Relaxed structures from a DFT study of these cases:
- a Si dangling bond (backed by three O) with added SH near the interface of SiO2 on the polar faces of 4H-SiC
- a Si dangling bond (backed by three O) near the interface of SiO2 on the polar faces of 4H-SiC

They can include metastable forms and reference structures, such as a clean host or a free molecule. Learned potentials proposed many of the starting structures, and made any amorphous part.

A periodic cell (C91H8O63SSi120, charge +1, net moment 1 μB), relaxed in HSE06:
283
Lattice="11.0972 0 0 -0.4268 11.089 0 -0.8096 0.6209 25.9901" pbc="T T T"
C 4.054 4.628 0.507
C 3.164 7.622 0.63
C 7.96 1.045 0.736
C 4.932 1.628 0.654
C 0.962 5.295 0.723
C 6.151 6.86 0.708
C 8.27 9.029 0.707
C 10.847 0.111 0.774
C 1.883 2.379 0.768
C 10.009 3.048 0.798
C 7.027 3.887 0.785
C 9.182 6.064 0.806
C 0.18 8.288 0.811
C 5.301 9.815 0.786
C 2.314 10.56 0.766
Si 3.624 2.895 1.237
Si 2.748 5.851 1.172
Si 5.728 5.127 1.295
Si 4.87 8.085 1.334
Si 1.893 8.819 1.347
Si 7.029 10.326 1.274
Si 1.455 0.66 1.387
Si 6.59 2.173 1.357
Si 0.6 3.575 1.392
Si 8.732 4.316 1.395
Si -0.23 6.587 1.443
Si 7.847 7.323 1.353
Si 9.976 9.5 1.382
Si 4.03 11.041 1.367
Si 9.629 1.363 1.505
C 2.748 5.84 3.126
C 6.592 2.149 3.242
C 3.619 2.895 3.166
C 5.724 5.109 3.197
C 7.874 7.317 3.235
C 4.875 8.07 3.219
C 1.904 8.803 3.236
C 7.033 10.311 3.194
C 4.033 11.034 3.246
C 1.467 0.666 3.267
C 9.6 1.386 3.339
C 0.617 3.607 3.269
C 8.733 4.356 3.267
C -0.223 6.569 3.293
C 9.998 9.519 3.263
Si 5.306 3.386 3.845
Si 2.339 4.125 3.823
Si 4.445 6.34 3.824
Si 6.588 8.572 3.836
Si 6.167 0.428 3.864
Si 3.183 1.178 3.859
Si 0.208 1.894 3.925
Si 8.295 2.632 3.893
Si 10.442 4.842 3.894
Si 7.433 5.593 3.855
Si 1.497 7.072 3.853
Si 9.578 7.804 3.891
Si 3.604 9.307 3.868
Si 0.617 10.025 3.883
Si 8.722 10.75 3.902
C 5.313 3.379 5.744
C 2.344 4.124 5.734
C 7.441 5.595 5.746
C 4.453 6.342 5.727
C 1.495 7.072 5.747
C 6.59 8.565 5.734
C 6.17 0.415 5.755
C 3.185 1.171 5.761
C 0.201 1.896 5.797
C 8.296 2.63 5.772
C 10.443 4.847 5.771
C 9.585 7.806 5.771
C 3.608 9.303 5.76
C 0.622 10.028 5.776
C 8.723 10.752 5.781
Si 1.484 0.666 6.405
Si 9.58 1.393 6.387
Si 6.586 2.135 6.379
Si 3.614 2.89 6.388
Si 0.642 3.627 6.382
Si 8.728 4.359 6.373
Si 5.73 5.109 6.361
Si 2.764 5.841 6.383
Si -0.214 6.576 6.371
Si 7.865 7.325 6.362
Si 4.886 8.065 6.371
Si 1.91 8.796 6.39
Si 10.012 9.53 6.4
Si 7.016 10.276 6.397
Si 4.038 11.024 6.392
C 8.731 4.359 8.249
C 5.726 5.114 8.242
C -0.209 6.583 8.244
C 7.862 7.335 8.236
C 1.481 0.673 8.292
C 9.577 1.392 8.257
C 6.581 2.128 8.26
C 3.615 2.888 8.286
C 0.647 3.63 8.258
C 2.761 5.843 8.279
C 4.888 8.066 8.264
C 1.909 8.798 8.278
C 10.012 9.537 8.281
C 7.014 10.282 8.286
C 4.036 11.023 8.287
Si 6.993 3.858 8.838
Si 9.166 6.117 8.825
Si 7.876 0.919 8.92
Si 4.885 1.652 8.946
Si 1.914 2.402 8.929
Si 10.043 3.106 8.851
Si 4.037 4.608 8.923
Si 1.058 5.347 8.914
Si 6.166 6.831 8.892
Si 3.193 7.566 8.92
Si 0.202 8.301 8.901
Si 8.299 9.047 8.905
Si 5.311 9.784 8.925
Si 2.335 10.523 8.917
Si -0.66 11.267 8.91
C 10.056 3.095 10.709
C 6.982 3.852 10.685
C 9.165 6.125 10.669
C 7.879 0.927 10.826
C 1.912 2.414 10.831
C 4.041 4.612 10.826
C 1.056 5.345 10.819
C 6.167 6.833 10.785
C 3.196 7.57 10.821
C 0.195 8.297 10.785
C 8.296 9.049 10.794
C 5.31 9.786 10.825
C 2.329 10.527 10.8
C -0.666 11.279 10.795
C 4.881 1.654 10.87
Si 8.73 4.362 11.092
Si 1.473 0.681 11.411
Si 5.771 5.099 11.399
Si -0.256 6.565 11.399
Si 7.882 7.304 11.391
Si 1.896 8.803 11.419
Si 10.013 9.547 11.394
Si 7.019 10.285 11.444
Si 9.587 1.431 11.46
Si 6.604 2.172 11.46
Si 3.603 2.908 11.515
Si 0.604 3.627 11.463
Si 2.767 5.849 11.464
Si 4.902 8.064 11.473
Si 4.021 11.002 11.485
C 8.745 4.339 12.813
C 1.481 0.681 13.262
C 5.823 5.086 13.276
C -0.28 6.532 13.292
C 7.906 7.27 13.28
C 1.878 8.797 13.285
C 10.019 9.561 13.256
C 7.022 10.284 13.328
C 9.587 1.456 13.426
C 6.623 2.185 13.386
C 0.566 3.627 13.405
C 2.79 5.862 13.364
C 4.925 8.056 13.411
C 4.021 10.981 13.399
C 3.588 2.928 13.476
Si 10.197 4.796 13.846
Si 7.643 5.44 13.796
Si 9.601 7.817 13.84
Si 8.36 2.886 13.878
Si 4.561 6.301 13.943
Si 1.423 7.076 13.9
Si 0.62 10.049 13.881
Si 8.733 10.779 13.926
Si 6.169 0.436 13.967
Si 3.164 1.149 13.968
Si 0.229 1.875 13.995
Si 5.356 3.426 13.988
Si 6.671 8.531 13.967
Si 3.553 9.216 14.033
Si 2.242 4.203 14.053
C 8.726 4.413 15.13
H 1.258 7.149 15.346
O 9.554 7.947 15.465
O 0.666 10.213 15.52
O 6.048 0.466 15.576
O 2.955 1.02 15.592
O 0.436 1.657 15.649
O 5.538 3.655 15.614
O 4.799 6.162 15.569
O 7.013 8.567 15.591
O 3.297 8.929 15.635
O 8.747 10.52 15.551
O 1.954 4.498 15.656
Si 8.511 9.011 16.122
Si 1.531 0.536 16.22
H 8.711 4.451 16.215
Si 5.166 4.922 16.563
Si 6.23 0.778 17.138
H 10.404 1.732 17.072
Si 2.371 5.126 17.104
O 2.455 6.74 17.093
Si 3.077 8.243 17.107
O 7.453 1.814 17.295
O 3.84 4.533 17.39
O 6.194 5.314 17.744
O 4.556 8.252 17.734
O 8.805 8.955 17.681
O 4.896 1.467 17.756
O 6.121 10.439 17.836
O 1.224 11.478 17.815
O 10.011 1.493 17.92
O 2.07 9.08 18.053
O 1.469 4.567 18.325
Si 8.623 2.15 18.358
O 8.773 3.771 18.456
Si 5.603 9.106 18.594
O 8.954 6.475 18.676
Si 8.419 7.989 18.911
Si 1.476 10.302 18.931
O 6.81 8.107 18.995
Si 4.519 2.214 19.147
O 2.949 2.57 19.24
O 5.414 3.501 19.44
Si 5.885 5.03 19.355
Si 8.746 5.056 19.441
Si 1.829 3.652 19.633
O 0.068 10.013 19.653
O 8.169 1.465 19.753
O 4.905 9.597 19.95
O 7.292 5.156 20.131
O 2.516 10.628 20.148
O 0.486 2.93 20.176
O 4.925 1.177 20.305
O 9.061 8.57 20.258
S 4.564 6.281 20.413
O 9.837 4.842 20.603
H 5.562 7.144 20.642
Si 4.059 10.761 20.656
Si 10.092 9.679 20.81
O 2.361 4.563 20.882
Si 8.656 1.151 21.256
Si -0.531 3.564 21.281
O 9.235 10.966 21.292
O 9.497 2.455 21.733
O 1.047 6.657 21.77
O -0.233 9.001 22.065
O 7.333 0.91 22.18
Si 1.623 5.195 22.18
O 4.516 10.648 22.208
O 0.376 4.175 22.498
Si 0.2 7.619 22.753
Si 5.615 11.506 23.048
O 9.969 6.789 23.219
O 2.507 5.44 23.517
O 5.212 1.541 23.832
O 1.152 7.909 24.039
O 8.817 4.463 24.13
O 9.747 2.03 24.336
O 4.155 3.694 24.251
O 5.061 5.997 24.323
O 3.935 8.195 24.282
O 6.676 8.238 24.301
O 2.374 10.119 24.347
O 6.165 10.645 24.289
O -0.005 11.254 24.348
O 2.622 1.591 24.384
O 8.711 10.371 24.357
Si 9.585 5.875 24.482
Si 3.675 5.16 24.602
Si 4.084 2.194 24.753
Si 5.31 7.514 24.828
Si 2.436 8.564 24.765
Si 7.312 9.67 24.839
Si 1.495 11.327 24.911
Si 9.627 11.628 24.898
Si 8.788 3.12 25.062
O -0.107 5.67 25.31
O 7.436 2.143 25.356
O 8.558 6.767 25.374
H 0.991 3.009 25.664
H 6.247 4.494 25.681
H -0.649 8.862 25.706
H 4.463 10.447 25.684
